Relaxed structures from a DFT study of B on Si's site next to F on O's site in SiO2 (P3221)

They can include metastable forms, forms that only their symmetry keeps from distorting, and reference structures, such as a clean host or a free molecule. Many lattices were held, and may come from another functional. Learned potentials proposed many of the starting structures, and made any amorphous part.

A supercell with the defect (1 B, 1 F, 95 O and 47 Si atoms, charge -1, net moment 1 μB), relaxed in HSE06:
144
Lattice="-12.2981 4.2602 0 -2.4596 -12.7805 0 7.3788 4.2602 10.8321" pbc="T T T"
Si -6.088 -2.007 0.011
Si -8.516 2.288 0.003
Si -5.903 -10.521 0.137
Si -8.536 -6.251 0.072
O -2.188 -6.017 0.63
O -11.994 2.441 0.63
O -7.057 2.516 0.64
O -12.183 -6.078 0.748
O -9.572 -1.789 0.663
O -4.637 -1.779 0.666
O -4.495 -10.338 0.844
O -7.157 -5.922 0.836
O -2.348 -11.368 0.913
O -9.649 -6.74 1.124
O -4.674 -6.71 1.129
O -12.046 -2.569 1.119
O -2.175 -2.544 1.12
O -7.104 -2.508 1.16
O -9.518 1.809 1.171
O -4.592 1.784 1.183
B -3.56 -11.111 1.623
Si -1.201 -6.577 1.786
Si -11.085 -6.532 1.823
Si -8.553 -2.268 1.815
Si -3.604 -2.273 1.809
Si -10.985 2.002 1.805
Si -6.05 2.016 1.799
Si -6.071 -6.487 1.888
O -1.682 0.472 2.173
O -1.762 -7.947 2.405
O -11.463 0.599 2.436
O -6.595 0.639 2.442
O -11.497 -7.933 2.5
O -6.585 -7.882 2.505
O -4.122 -3.656 2.462
O -9.077 -3.64 2.47
F -3.162 -10.303 2.802
O -1.05 -5.426 2.912
O -10.957 -5.404 2.973
O -3.511 -1.174 2.982
O 1.362 -1.154 2.982
O -8.465 -1.134 2.958
O -6.013 3.134 2.965
O -5.909 -5.434 3.102
Si -2.497 0.007 3.456
Si -7.53 -8.531 3.64
Si -2.776 -8.41 3.628
Si -10.018 -4.273 3.618
Si -0.137 -4.281 3.565
Si -7.539 0.02 3.594
Si -10.003 4.244 3.642
Si -5.038 -4.204 3.671
O -1.076 -3.134 4.193
O -6.032 -3.048 4.202
O -8.5 1.143 4.23
O -3.401 1.159 4.157
O -8.472 -7.405 4.304
O -3.159 -6.962 4.316
O -10.955 -3.143 4.276
O 1.386 1.132 4.286
O -1.545 -0.595 4.636
O -1.786 -9.132 4.737
O -9.059 -4.891 4.758
O 0.772 -4.888 4.751
O -6.618 -0.574 4.779
O -9.075 3.619 4.81
O -4.152 3.597 4.79
O -4.134 -4.65 4.934
Si -1.125 -1.984 5.328
Si -8.558 -6.261 5.438
Si 1.263 -6.265 5.416
Si -6.105 -1.968 5.402
Si -8.547 2.231 5.422
Si -3.588 2.201 5.366
Si 1.254 2.306 5.382
Si -3.527 -6.024 5.541
O 0.313 -1.827 6.04
O 2.711 2.584 6.04
O -7.112 -6.018 6.098
O -9.583 -1.758 6.06
O -4.667 -1.739 6.078
O -7.081 2.434 6.053
O -2.188 2.5 6.097
O -2.197 -5.71 6.397
O -4.617 -6.723 6.516
O -7.123 -2.497 6.534
O -2.173 -2.426 6.468
O -4.628 1.623 6.469
O 0.239 -6.731 6.569
O 2.764 -2.538 6.592
O 0.295 1.781 6.577
O -7.135 6.065 6.585
Si -6.05 -6.505 7.211
Si -8.563 -2.251 7.208
Si -3.603 -2.253 7.173
Si 1.305 -2.284 7.226
Si -6.042 1.929 7.183
Si -1.154 2.011 7.229
Si 3.701 2.076 7.207
Si -1.135 -6.448 7.357
O -4.047 -3.663 7.816
O 3.189 0.688 7.847
O -1.697 -7.865 7.882
O 3.23 -7.893 7.853
O 0.821 -3.65 7.928
O -6.566 0.592 7.911
O -1.646 0.618 7.87
O -4.069 4.891 7.878
O 1.362 -1.124 8.35
O -5.913 3.09 8.294
O -5.955 -5.383 8.363
O 3.809 -5.382 8.353
O -3.504 -1.165 8.361
O -1.087 3.127 8.395
O 3.772 3.195 8.371
O -0.893 -5.488 8.626
Si 2.319 -8.509 9.037
Si -5.009 -4.236 8.983
Si -7.548 -0.015 9.049
Si -2.58 -0.026 9.014
Si 2.29 0.02 9.003
Si -5.024 4.229 8.998
Si -0.154 4.269 9.042
Si 0.019 -4.284 9.18
O -5.917 -3.049 9.544
O 3.813 -3.11 9.653
O -3.53 1.096 9.664
O 1.345 1.131 9.685
O -5.99 5.328 9.661
O -1.09 5.404 9.696
O 1.474 -7.357 9.766
O -0.938 -3.155 9.814
O 3.246 -0.611 10.139
O 5.735 3.556 10.107
O -4.1 -4.856 10.168
O -6.686 -0.667 10.236
O -1.639 -0.644 10.167
O -4.117 3.593 10.168
O 0.783 3.638 10.195
O 1.025 -4.842 10.305
Si -6.213 -2.1 10.827
Si 3.739 -1.991 10.813
Si -3.636 2.209 10.828
Si 6.231 2.206 10.809
